Relaxed point defects in Ca4Zr4HfSc7AsS23 (P1)

Each is one defect in a periodic cell, named by the atoms that it adds and removes. Nearby atoms may have rearranged, and its site needn't be the most stable one. Unless it was free, the lattice is the bulk crystal's, which may come from another functional.

One S vacancy (As2Ca8Hf2S45Sc14Zr8), relaxed in r2SCAN+rVV10:
79
Lattice="-6.3966 -11.0867 0.0075 6.4131 -11.085 0.0054 -8.5644 -14.8207 13.1337" pbc="T T T"
Sc -1.569 -17.521 0.021
Zr -1.58 -13.829 0.013
Sc -1.592 -10.143 0.014
Zr -4.797 -8.341 0.046
Zr -1.595 -2.796 0.01
Sc -4.774 -11.994 0.08
Hf 4.866 -10.141 0.117
S 0.547 -13.825 1.448
S 0.562 -6.458 1.441
S -2.661 -19.379 1.479
S 0.571 -17.498 1.46
S -2.642 -15.687 1.46
S 3.766 -15.668 1.46
S -5.875 -13.879 1.464
S -2.621 -12.004 1.476
S 3.742 -12.001 1.468
S 0.557 -10.136 1.451
S -2.635 -8.265 1.463
As 0.563 -21.16 1.69
Ca 2.731 -17.442 3.179
Ca -3.719 -17.541 3.28
Ca -6.974 -12.134 3.328
Ca -0.522 -11.99 3.27
S -4.767 -23.136 5.098
S -4.784 -19.438 5.097
S -8.068 -17.646 5.123
S -1.579 -17.558 5.132
S 1.56 -15.809 5.128
S -4.827 -15.731 5.091
S -1.625 -13.864 5.091
S -1.606 -10.15 5.127
S -1.668 -25.006 5.158
S -1.61 -21.351 5.168
S -4.864 -12.026 5.153
Sc -5.908 -24.939 6.55
Zr -5.82 -21.294 6.548
Zr -2.739 -15.678 6.546
Sc -2.691 -12.02 6.543
Hf -2.706 -23.177 6.635
Sc -2.661 -19.412 6.55
Sc -5.837 -17.581 6.551
Zr -9.1 -15.798 6.571
Sc -5.901 -13.941 6.603
Sc -8.824 -19.454 6.739
Sc 0.377 -17.368 6.732
Zr -6.019 -10.428 6.737
S -10.17 -21.21 7.935
S -0.478 -19.41 7.923
S -10.201 -17.665 7.945
S -3.76 -25.004 8.035
S -6.935 -23.108 8.002
S -3.738 -21.28 8.031
S -3.731 -17.571 8
S -6.988 -15.788 8.021
S -3.732 -13.881 8.021
S -7 -26.726 8.085
S -6.833 -19.442 8.082
As -0.589 -23.139 8.294
Ca -4.836 -30.546 9.875
Ca -8.03 -24.904 9.887
Ca -4.751 -19.407 9.893
Ca -8.075 -14.057 9.939
S -5.876 -32.354 11.698
S -9.075 -30.505 11.701
S -5.853 -28.658 11.686
S -9.086 -26.807 11.685
S -12.302 -24.978 11.72
S -5.853 -24.951 11.717
S -2.701 -23.177 11.72
S -9.075 -23.111 11.692
S -5.866 -21.28 11.686
S -9.097 -19.4 11.673
S -5.869 -17.571 11.699
S -2.719 -26.812 11.769
Sc -6.944 -30.511 13.118
Sc -6.961 -26.813 13.126
Zr -6.959 -23.11 13.133
Sc -10.159 -21.274 13.113
Sc -6.939 -19.426 13.127
